Relaxed point defects in Li2SnBr6 (R-3)

Each is one defect in a periodic cell, named by the atoms that it adds and removes. Nearby atoms may have rearranged, and its site needn't be the most stable one. Unless it was free, the lattice is the bulk crystal's, which may come from another functional.

Se in place of one Br atom (Br35Li12SeSn6, charge -1), loosely relaxed in r2SCAN+rVV10:
54
Lattice="3.3275 9.6056 -6.2301 9.9824 1.9211 6.2301 9.9824 -1.9211 -6.2301" pbc="T T T"
Br 11.16 3.845 -7.737
Br 7.724 5.721 -7.742
Br 14.403 5.673 -7.742
Br 11.047 7.718 -7.74
Br 17.712 7.722 -7.737
Li 13.317 7.677 -6.273
Li 20.03 7.738 -6.252
Sn 9.989 9.592 -6.251
Li 9.952 1.767 -6.208
Sn 13.3 3.822 -6.234
Li 9.982 5.749 -6.232
Li 16.634 5.767 -6.223
Li 6.589 7.726 -6.234
Sn 9.915 -1.781 -6.073
Se 8.925 -0.018 -4.658
Br 12.226 1.996 -4.724
Br 8.795 3.841 -4.738
Br 15.457 3.822 -4.726
Br 5.599 5.698 -4.718
Br 12.253 5.706 -4.726
Br 18.898 5.701 -4.742
Br 8.913 7.742 -4.738
Br 15.532 7.75 -4.736
Br 22.17 7.669 -4.693
Br 5.573 9.552 -4.687
Br 12.142 9.581 -4.741
Br 18.764 9.587 -4.726
Br 17.674 3.933 -1.56
Br 4.533 0.007 -1.537
Br 11.191 0.003 -1.544
Br 17.792 -0.004 -1.543
Br 7.756 1.845 -1.521
Br 1.156 1.86 -1.543
Br 14.406 1.857 -1.512
Br 4.404 3.887 -1.506
Br 11.039 3.884 -1.522
Br 7.834 5.766 -1.524
Br 14.474 5.815 -1.509
Br 11.066 7.592 -1.532
Br 14.317 9.751 -1.416
Sn 13.319 -0.001 -0.019
Li 3.272 1.866 0.012
Li 9.993 1.902 -0.008
Li 6.654 3.833 -0.018
Li 13.321 3.831 -0.027
Sn 9.984 5.76 -0.012
Sn 16.637 5.764 -0.015
Li 13.3 7.771 0.031
Li 16.8 1.877 0.059
Br 5.604 1.856 1.486
Br 12.233 1.858 1.496
Br 8.895 3.907 1.497
Br 15.536 3.925 1.491
Br 12.123 5.731 1.491

Se in place of one Br atom (Br35Li12SeSn6, charge +1), loosely relaxed in r2SCAN+rVV10:
54
Lattice="3.3275 9.6056 -6.2301 9.9824 1.9211 6.2301 9.9824 -1.9211 -6.2301" pbc="T T T"
Sn 13.255 7.525 -12.223
Br 11.449 8.07 -8.713
Br 11.172 3.932 -7.786
Br 14.475 5.654 -7.814
Br 7.765 5.603 -7.715
Br 17.719 7.721 -7.697
Li 13.513 7.704 -6.456
Li 10.06 2.182 -6.3
Sn 13.326 3.902 -6.251
Li 6.618 7.614 -6.263
Li 16.67 5.778 -6.201
Li 19.953 7.591 -6.195
Sn 16.657 9.605 -6.206
Li 9.89 5.534 -6.129
Br 12.219 5.882 -4.928
Br 9.012 7.783 -4.901
Br 12.1 9.579 -4.934
Br 15.424 3.92 -4.689
Br 5.61 5.663 -4.715
Br 18.889 5.652 -4.68
Br 22.236 7.437 -4.696
Br 15.488 7.768 -4.739
Br 5.514 1.967 -4.649
Br 12.175 2.167 -4.645
Br 8.783 3.766 -4.636
Br 5.555 9.458 -4.638
Br 18.721 9.514 -4.634
Se 8.857 -0.273 -4.333
Br 11.263 0.084 -1.572
Br 4.553 0.071 -1.502
Br 7.655 1.977 -1.47
Br 11.038 3.907 -1.539
Br 14.515 5.717 -1.52
Br 7.837 5.8 -1.509
Br 11.058 7.578 -1.53
Br 14.368 9.696 -1.465
Br 17.802 -0.082 -1.363
Br 14.463 1.844 -1.447
Br 4.337 3.864 -1.425
Br 17.731 3.788 -1.345
Br 0.918 1.891 -1.178
Li 13.323 7.588 -0.063
Li 10.052 1.985 -0.027
Li 13.295 3.816 -0.006
Li 6.644 4.037 0.035
Sn 9.986 5.745 0.009
Sn 16.604 5.692 0.049
Sn 6.5 0.341 0.147
Li 16.599 1.818 0.172
Li 3.144 1.991 0.193
Br 12.23 1.859 1.524
Br 8.884 3.887 1.519
Br 12.122 5.677 1.516
Br 5.503 2.022 1.711

Se in place of one Br atom (Br35Li12SeSn6, charge +3), loosely relaxed in r2SCAN+rVV10:
54
Lattice="3.3275 9.6056 -6.2301 9.9824 1.9211 6.2301 9.9824 -1.9211 -6.2301" pbc="T T T"
Br 12.255 6.1 -11.031
Se 13.112 8.28 -9.375
Br 11.138 7.826 -7.916
Br 11.207 3.93 -7.756
Br 17.569 7.764 -7.752
Br 7.842 5.572 -7.744
Br 14.452 5.673 -7.621
Li 10.015 2.194 -6.305
Li 6.886 7.468 -6.317
Li 19.837 7.634 -6.301
Sn 6.643 3.803 -6.182
Sn 13.322 3.836 -6.178
Li 9.973 5.533 -6.059
Li 16.649 5.692 -6.093
Sn 16.758 9.59 -6.124
Li 13.284 7.52 -6.028
Br 12.141 9.665 -4.851
Br 12.132 1.985 -4.752
Br 5.59 5.758 -4.764
Br 9.047 7.762 -4.827
Br 5.326 9.746 -4.832
Br 12.206 5.68 -4.656
Br 18.931 5.783 -4.667
Br 15.533 7.799 -4.721
Br 18.865 9.652 -4.685
Br 8.743 3.755 -4.61
Br 15.42 3.792 -4.625
Br 10.983 0.292 -1.791
Br 14.509 9.481 -1.722
Br 17.797 0.07 -1.566
Br 14.256 1.799 -1.564
Br 14.555 5.717 -1.552
Br 7.611 1.936 -1.536
Br 4.389 3.933 -1.507
Br 10.988 3.988 -1.523
Br 7.855 5.902 -1.504
Br 4.468 0.013 -1.449
Br 17.736 3.794 -1.368
Br 11.133 7.715 -1.437
Sn 13.423 11.324 -0.485
Li 16.36 2.049 -0.072
Li 13.233 3.9 -0.051
Li 3.34 2.091 -0.048
Li 9.78 2.179 -0.005
Li 6.636 4.011 -0.036
Sn 9.97 5.839 0.03
Li 13.37 7.416 -0.022
Sn 6.558 0.251 0.104
Br 12.129 1.825 1.368
Br 15.455 3.9 1.527
Br 8.828 4.002 1.528
Br 12.11 5.745 1.544
Br 5.502 1.962 1.633
Br 11.004 3.816 4.655

Se in place of one Br atom (Br35Li12SeSn6, charge +2, atomic moments summing to 0.8 μB), loosely relaxed in r2SCAN+rVV10:
54
Lattice="3.3275 9.6056 -6.2301 9.9824 1.9211 6.2301 9.9824 -1.9211 -6.2301" pbc="T T T"
Br 12.233 6.017 -10.798
Br 15.428 7.772 -10.792
Se 13.271 8.071 -9.489
Br 11.076 7.813 -7.864
Br 11.234 3.955 -7.745
Br 17.577 7.753 -7.736
Br 14.491 5.639 -7.572
Li 10.069 2.131 -6.419
Li 6.788 7.479 -6.37
Li 19.839 7.727 -6.284
Sn 6.66 3.784 -6.204
Sn 16.662 9.609 -6.192
Sn 13.334 3.824 -6.147
Li 9.974 5.598 -6.1
Li 16.662 5.717 -6.064
Li 13.235 7.577 -6.087
Br 5.62 5.718 -4.752
Br 8.981 7.742 -4.81
Br 12.12 9.656 -4.814
Br 12.137 1.98 -4.737
Br 8.784 3.732 -4.668
Br 12.222 5.694 -4.655
Br 18.932 5.787 -4.654
Br 15.49 7.815 -4.731
Br 18.778 9.662 -4.713
Br 15.439 3.773 -4.597
Br 11.016 0.238 -1.713
Br 17.609 0.042 -1.636
Br 14.233 1.833 -1.591
Br 7.638 1.931 -1.553
Br 14.445 9.571 -1.624
Br 4.427 0.009 -1.454
Br 4.417 3.938 -1.489
Br 10.999 4.012 -1.52
Br 14.547 5.73 -1.55
Br 7.855 5.895 -1.478
Br 17.807 7.49 -1.532
Br 17.737 3.782 -1.411
Br 11.114 7.752 -1.409
Li 16.365 1.961 -0.161
Li 3.324 2.071 -0.054
Li 13.408 7.541 -0.057
Sn 6.595 0.144 0.018
Li 9.807 2.134 -0.002
Li 13.239 3.904 -0.046
Li 6.647 3.957 -0.001
Sn 9.984 5.855 0.038
Br 12.119 1.863 1.384
Br 15.483 3.869 1.492
Br 8.863 4.001 1.53
Br 12.144 5.801 1.519
Br 5.531 1.912 1.551
Br 11.142 3.947 4.578
Sn 9.96 1.927 5.772
